Relaxed structures: Pa-3 RuTe2(100) on P4/nmm ThOTe(001)

2 cells of RuTe2(100) on 5 of ThOTe(001), with [01-1] along [120]; the film is strained by +1.8% and +1.8% in the plane and −0.6% along its normal. The learned potential PET-MAD placed the film on the substrate, for up to three pairs of terminations. DFT then relaxed up to 6 Å on each side of the interface, with the rest of the substrate held and the rest of the film rigid, and the same atoms of each slab alone.

The interface (30 O, 28 Ru, 86 Te and 30 Th atoms), relaxed in r2SCAN+rVV10:
174
Lattice="4.1307 8.2614 0 -8.2614 4.1307 0 0 0 57.6" pbc="T T F"
Te -6.199 4.131 6.796
Te -2.068 4.131 6.796
Te 2.063 4.131 6.796
Te -2.068 8.262 6.796
Te 2.063 8.262 6.796
Th -0.004 2.065 8.348
Th -4.135 6.196 8.348
Th -0.004 6.196 8.348
Th -4.135 10.326 8.348
Th -0.004 10.326 8.348
O 0 -0.001 9.589
O -2.066 2.066 9.59
O -4.131 4.13 9.589
O 0 4.13 9.589
O -6.197 6.196 9.59
O -2.066 6.196 9.59
O 2.065 6.196 9.59
O -4.131 8.261 9.589
O 0 8.261 9.589
O -2.066 10.327 9.59
Th -6.199 4.132 10.857
Th -2.068 4.132 10.857
Th 2.063 4.132 10.857
Th -2.068 8.262 10.857
Th 2.063 8.262 10.857
Te -4.131 2.065 12.325
Te 0 2.065 12.325
Te -4.131 6.196 12.325
Te 0 6.196 12.325
Te -4.131 10.327 12.325
Te -6.196 4.131 14.453
Te -2.065 4.131 14.453
Te 2.065 4.131 14.453
Te -2.065 8.261 14.453
Te 2.065 8.261 14.453
Th -4.131 2.065 15.941
Th 0 2.065 15.941
Th -4.131 6.196 15.941
Th 0 6.196 15.941
Th -4.131 10.327 15.941
O 0 0 17.222
O -2.065 2.065 17.222
O -4.131 4.131 17.222
O 0 4.131 17.222
O -6.196 6.196 17.222
O -2.065 6.196 17.222
O 2.065 6.196 17.222
O -4.131 8.261 17.222
O 0 8.261 17.222
O -2.065 10.327 17.222
Th -6.196 4.131 18.503
Th -2.065 4.131 18.503
Th 2.065 4.131 18.503
Th -2.065 8.261 18.503
Th 2.065 8.261 18.503
Te -4.131 2.065 19.991
Te 0 2.065 19.991
Te -4.131 6.196 19.991
Te 0 6.196 19.991
Te -4.131 10.327 19.991
Te -6.196 4.131 22.119
Te -2.065 4.131 22.119
Te 2.065 4.131 22.119
Te -2.065 8.261 22.119
Te 2.065 8.261 22.119
Th -4.132 2.076 23.618
Th -0.006 2.073 23.592
Th -4.128 6.2 23.59
Th 0.002 6.194 23.586
Th -4.134 10.325 23.621
O -0.004 0.025 24.848
O -2.052 2.08 24.865
O 0 4.138 24.907
O -4.125 4.168 24.862
O -6.195 6.209 24.891
O -2.053 6.196 24.894
O 2.036 6.188 24.864
O -4.133 8.238 24.875
O -0.004 8.245 24.873
O -2.067 10.329 24.85
Th -6.192 4.152 26.117
Th -2.068 8.248 26.13
Th 2.061 8.267 26.117
Th -2.055 4.143 26.164
Th 2.057 4.129 26.158
Te -4.142 2.106 27.619
Te -4.146 10.343 27.606
Te -0.011 2.028 27.748
Te -4.11 6.202 27.774
Te 0.021 6.221 27.809
Te -1.636 3.765 30.955
Te -6.31 7.571 30.977
Te -0.127 9.575 31.067
Te -3.644 9.944 31.096
Ru -1.797 1.271 31.889
Ru -5.884 3.229 31.921
Ru 0.294 5.294 31.855
Ru -3.868 7.47 31.892
Te -3.831 4.859 32.459
Te -7.431 5.341 32.457
Te 2.343 6.934 32.481
Te -1.25 7.377 32.499
Te -0.212 4.305 34.127
Te -2.806 1.762 34.153
Te -4.877 7.955 34.15
Te -2.284 10.502 34.178
Ru -2.776 4.33 34.907
Ru -6.914 6.404 34.905
Ru -0.72 8.461 34.932
Ru -4.855 10.523 34.927
Te -0.695 0.701 35.724
Te -5.353 4.364 35.727
Te 0.832 6.419 35.727
Te -2.762 6.897 35.73
Te -1.742 3.805 37.316
Te -6.397 7.449 37.32
Te -0.201 9.514 37.32
Te -3.807 10.002 37.316
Ru -1.755 1.236 38.114
Ru -5.89 3.297 38.118
Ru 0.306 5.362 38.118
Ru -3.821 7.432 38.114
Te -3.838 4.855 38.914
Te -7.441 5.345 38.914
Te 2.358 6.921 38.914
Te -1.245 7.41 38.914
Te -2.805 1.758 40.505
Te -0.214 4.312 40.507
Te -4.87 7.954 40.505
Te -2.28 10.508 40.507
Ru -2.789 4.33 41.305
Ru -6.918 6.398 41.304
Ru -0.722 8.463 41.304
Ru -4.854 10.526 41.305
Te -0.706 0.71 42.101
Te -5.366 4.349 42.104
Te 0.831 6.415 42.104
Te -2.771 6.906 42.101
Te -1.742 3.805 43.692
Te -6.397 7.449 43.696
Te -0.201 9.514 43.696
Te -3.807 10.002 43.692
Ru -1.755 1.236 44.49
Ru -5.89 3.297 44.495
Ru 0.306 5.362 44.495
Ru -3.821 7.432 44.49
Te -3.838 4.855 45.29
Te -7.441 5.345 45.29
Te 2.358 6.921 45.29
Te -1.245 7.41 45.29
Te -2.805 1.758 46.881
Te -0.214 4.312 46.883
Te -4.87 7.954 46.881
Te -2.28 10.508 46.883
Ru -2.79 4.334 47.676
Ru -6.918 6.389 47.677
Ru -0.722 8.454 47.677
Ru -4.855 10.53 47.676
Te -0.676 0.696 48.441
Te -5.344 4.375 48.439
Te 0.852 6.44 48.439
Te -2.742 6.892 48.441
Te -1.705 3.809 50.156
Te -6.364 7.46 50.159
Te -0.168 9.525 50.159
Te -3.77 10.005 50.156
Ru -1.661 1.178 50.712
Ru -5.84 3.397 50.71
Ru 0.356 5.462 50.71
Ru -3.726 7.374 50.712
Te -3.9 4.898 51.629
Te -7.47 5.273 51.631
Te 2.296 6.963 51.629
Te -1.274 7.338 51.631

The strained slab of Pa-3 RuTe2(100) alone (28 Ru and 56 Te atoms), relaxed in r2SCAN+rVV10:
84
Lattice="4.1307 8.2614 0 -8.2614 4.1307 0 0 0 34.56" pbc="T T F"
Te -1.64 3.955 6.968
Te -6.339 7.726 6.969
Te -0.143 9.791 6.969
Te -3.706 10.152 6.968
Ru -1.827 1.465 7.867
Ru -5.918 3.41 7.867
Ru 0.279 5.475 7.867
Ru -3.892 7.661 7.867
Te -3.86 5.047 8.448
Te -7.46 5.521 8.449
Te 2.336 7.113 8.448
Te -1.263 7.586 8.449
Te -2.832 1.946 10.127
Te -0.235 4.487 10.127
Te -4.897 8.143 10.127
Te -2.301 10.683 10.126
Ru -2.799 4.514 10.891
Ru -6.931 6.583 10.893
Ru -0.736 8.648 10.893
Ru -4.865 10.71 10.891
Te -0.717 0.886 11.699
Te -5.377 4.539 11.7
Te 0.819 6.604 11.7
Te -2.782 7.082 11.699
Te -1.759 3.987 13.289
Te -6.414 7.631 13.293
Te -0.218 9.696 13.293
Te -3.824 10.183 13.289
Ru -1.772 1.417 14.088
Ru -5.907 3.478 14.092
Ru 0.289 5.544 14.092
Ru -3.838 7.614 14.088
Te -3.855 5.037 14.887
Te -7.458 5.526 14.888
Te 2.341 7.102 14.887
Te -1.262 7.592 14.888
Te -2.822 1.939 16.479
Te -0.231 4.494 16.481
Te -4.887 8.136 16.479
Te -2.297 10.69 16.481
Ru -2.806 4.511 17.278
Ru -6.935 6.58 17.278
Ru -0.739 8.645 17.278
Ru -4.872 10.707 17.278
Te -0.723 0.892 18.074
Te -5.383 4.531 18.077
Te 0.814 6.596 18.077
Te -2.788 7.088 18.074
Te -1.759 3.987 19.666
Te -6.414 7.631 19.67
Te -0.218 9.696 19.67
Te -3.824 10.183 19.666
Ru -1.772 1.417 20.464
Ru -5.907 3.478 20.468
Ru 0.289 5.544 20.468
Ru -3.838 7.614 20.464
Te -3.855 5.037 21.264
Te -7.458 5.526 21.264
Te 2.341 7.102 21.264
Te -1.262 7.592 21.264
Te -2.822 1.939 22.855
Te -0.231 4.494 22.857
Te -4.887 8.136 22.855
Te -2.297 10.69 22.857
Ru -2.807 4.515 23.649
Ru -4.872 10.711 23.649
Ru -6.936 6.571 23.65
Ru -0.739 8.636 23.65
Te -0.693 0.877 24.415
Te -5.361 4.556 24.413
Te 0.835 6.621 24.413
Te -2.759 7.073 24.415
Te -1.722 3.991 26.129
Te -6.381 7.642 26.132
Te -0.185 9.707 26.132
Te -3.787 10.187 26.129
Ru -1.678 1.359 26.686
Ru -5.857 3.578 26.684
Ru 0.339 5.643 26.684
Ru -3.743 7.555 26.686
Te -3.917 5.079 27.602
Te -7.487 5.455 27.605
Te 2.279 7.144 27.602
Te -1.291 7.52 27.605
